Relaxed structures from a DFT study of the reaction O-H* + O-Si(OEt)3* → (O)2Si(OEt)2* + EtOH (later ligand exchange; following O-H* + Si(OEt)4 → O-Si(OEt)3* + EtOH; the grafted Si is bonded to one O of the surface) on amorphous SiO2 with 4.1 OH per nm²

They can include metastable forms and reference structures, such as a clean host or a free molecule. Learned potentials proposed many of the starting structures, and made any amorphous part.

A slab (C4H20O62Si30), relaxed in r2SCAN+rVV10 with the first 34 atoms held:
116
Lattice="12.0481 0 0 -0.1842 12.0409 0 0 0 27.5" pbc="T T F"
H 6.495 8.504 6
H 1.397 2.37 6.221
H 5.891 4.253 6.189
H 11.44 11.547 6.236
O 0.269 11.59 6.618
O 0.771 2.226 6.933
O 8.161 3.645 7.092
H 10.634 4.226 7.212
Si 6.606 3.958 7.436
Si 6.571 8.685 7.449
Si 0.771 0.764 7.654
O 7.192 10.182 7.744
H 2.94 4.14 7.884
Si 9.444 3.98 8.027
O 5.941 2.668 8.148
O 7.549 7.546 8.092
O 5.076 8.57 8.086
O 2.237 0.405 8.21
O 6.488 5.182 8.481
O 9.145 0.083 8.704
O 11.695 0.874 8.784
O 9.067 5.368 8.81
O 3.884 10.753 8.875
O 9.703 2.679 8.951
Si 7.654 6.183 8.968
Si 7.948 10.878 9
Si 3.326 0.06 9.346
Si 10.2 1.178 9.301
Si 4.285 9.267 9.312
O 8.806 9.659 9.647
O 2.968 8.441 9.835
O 6.863 11.426 10.101
O 5.329 9.28 10.562
O 2.308 11.819 10.685
Si 3.014 4.299 9.329
O 3.015 5.895 9.457
O 4.469 1.164 9.658
Si 5.36 2.515 9.664
O 4.382 3.748 9.987
O 1.805 3.604 10.156
O 7.322 6.411 10.539
Si 2.851 7.021 10.572
O 6.529 2.619 10.794
O 10.348 1.098 10.901
Si 9.195 9.475 11.218
O 1.408 6.786 11.279
O 11.729 3.284 11.543
O 10.673 10.01 11.518
O 4.134 7.029 11.578
O 9.037 3.192 11.741
Si 1.297 3.32 11.671
O 8.997 7.959 11.713
Si 7.106 11.493 11.704
Si 10.446 2.377 11.903
Si 4.961 8.401 11.912
O 7.959 0.866 12.045
Si 7.611 2.442 11.988
Si 7.657 7.077 11.966
Si 2.009 0.29 12.14
O 8.172 10.36 12.104
O 1.953 1.924 12.211
O 0.328 11.805 12.374
O 6.405 7.984 12.498
O 1.689 4.58 12.648
O 5.863 11.317 12.721
Si 1.181 6.13 12.751
Si 11.416 10.604 12.827
O 3.972 9.26 12.851
O 7.948 6.038 13.175
O 2.769 11.629 13.262
O 10.688 1.858 13.398
O 11.717 6.156 13.353
O 0.229 9.348 13.372
O 7.125 2.79 13.491
O 1.961 7.196 13.713
O 10.356 11.26 13.892
Si 3.376 10.287 13.954
Si 1.177 8.481 14.367
Si 5.958 11.28 14.371
Si 10.296 0.734 14.491
H 8.025 10.418 14.51
Si 8.295 6.464 14.712
O 9.713 7.276 14.683
Si 7.353 1.887 14.846
Si 11.199 6.656 14.826
O 6.224 0.739 14.922
O 8.741 1.02 14.851
O 2.294 9.513 14.886
O 7.14 10.272 14.866
O 4.581 10.681 14.937
H 7.027 8.275 15.175
O 7.154 7.345 15.418
O 0.155 7.792 15.425
O 8.55 5.136 15.636
O 11.246 0.865 15.786
O 11.133 5.403 15.847
H 7.404 3.759 15.985
O 7.151 2.834 16.124
H 11.178 1.737 16.204
Si 9.838 4.809 16.631
O 10.066 3.225 16.843
H 9.291 7.426 17.439
H 9.212 1.535 17.608
C 9.556 2.495 17.993
H 7.073 6.456 18.033
O 9.6 5.461 18.083
C 9.174 6.811 18.338
H 8.695 3.023 18.403
H 11.501 1.793 18.603
C 7.741 6.828 18.811
C 10.647 2.328 19.021
H 9.849 7.209 19.098
H 7.441 7.849 19.053
H 10.981 3.299 19.388
H 7.628 6.211 19.703
H 10.268 1.75 19.867

A slab (C4H20O62Si30), relaxed in r2SCAN+rVV10 with the first 34 atoms held:
116
Lattice="12.0481 0 0 -0.1842 12.0409 0 0 0 27.5" pbc="T T F"
H 6.495 8.504 6
H 1.397 2.37 6.221
H 5.891 4.253 6.189
H 11.44 11.547 6.235
O 0.269 11.591 6.618
O 0.771 2.226 6.933
O 8.161 3.645 7.092
H 10.633 4.226 7.212
Si 6.606 3.958 7.436
Si 6.571 8.685 7.449
Si 0.771 0.764 7.654
O 7.192 10.182 7.743
H 2.94 4.14 7.884
Si 9.444 3.98 8.027
O 5.941 2.668 8.148
O 7.549 7.546 8.092
O 5.076 8.57 8.086
O 2.237 0.405 8.21
O 6.488 5.182 8.481
O 9.145 0.083 8.704
O 11.695 0.874 8.784
O 9.067 5.368 8.81
O 3.884 10.753 8.875
O 9.703 2.679 8.951
Si 7.654 6.183 8.968
Si 7.948 10.878 9
Si 3.326 0.06 9.347
Si 10.2 1.178 9.301
Si 4.285 9.267 9.312
O 8.806 9.659 9.647
O 2.968 8.441 9.835
O 6.863 11.426 10.101
O 5.329 9.28 10.562
O 2.308 11.819 10.685
Si 3.006 4.301 9.338
O 2.987 5.894 9.496
O 4.472 1.165 9.662
Si 5.368 2.516 9.673
O 4.378 3.746 9.987
O 1.793 3.611 10.171
O 7.295 6.459 10.513
Si 2.843 7.035 10.601
O 6.533 2.627 10.815
O 10.35 1.086 10.9
Si 9.2 9.467 11.207
O 1.412 6.826 11.345
O 10.7 9.982 11.422
O 11.73 3.264 11.603
O 4.132 7.045 11.598
Si 1.297 3.332 11.69
O 9.005 7.956 11.727
Si 7.107 11.491 11.705
O 9.059 3.16 11.793
Si 10.459 2.327 11.945
Si 4.979 8.407 11.926
Si 7.613 2.44 12.022
Si 7.668 7.063 11.952
Si 2.012 0.307 12.132
O 7.956 0.862 12.057
O 8.177 10.352 12.095
O 1.976 1.943 12.227
O 0.319 11.843 12.335
O 6.413 7.944 12.529
O 1.677 4.601 12.671
Si 11.442 10.589 12.72
O 5.864 11.315 12.719
Si 1.175 6.154 12.81
O 3.998 9.271 12.873
O 7.991 5.887 13.005
O 0.345 9.37 13.202
O 2.767 11.652 13.255
O 10.739 1.745 13.416
O 11.72 6.175 13.447
O 7.142 2.799 13.529
O 1.947 7.202 13.803
O 10.316 11.147 13.761
Si 3.394 10.323 13.955
Si 1.176 8.557 14.33
H 7.944 10.243 14.328
Si 5.974 11.313 14.377
Si 10.285 0.581 14.457
Si 8.525 5.858 14.53
H 0.796 2.455 14.664
O 9.607 7.085 14.7
O 8.774 1.007 14.84
O 6.223 0.783 14.906
Si 7.398 1.889 14.884
O 9.347 4.482 14.877
Si 11.182 6.771 14.892
O 2.294 9.566 14.883
O 7.158 10.337 14.876
O 4.579 10.74 14.945
H 1.019 4.123 15.222
O 0.033 8.035 15.358
C 0.775 3.108 15.538
H 6.722 6.718 15.549
O 7.329 5.977 15.603
O 11.219 0.473 15.766
O 11.465 3.083 16.044
Si 10.423 4.315 16.104
O 11.324 5.667 16.076
H 11.27 1.313 16.246
H 2.741 2.614 16.213
O 7.226 2.745 16.223
C 1.723 2.629 16.607
H 7.896 3.348 16.57
H 1.471 1.616 16.925
O 9.479 4.082 17.395
H 1.699 3.292 17.473
H 10.586 2.77 18.556
C 9.917 3.626 18.689
H 11.498 5.075 18.943
H 9.018 3.28 19.2
C 10.595 4.737 19.455
H 9.925 5.589 19.569
H 10.88 4.384 20.448
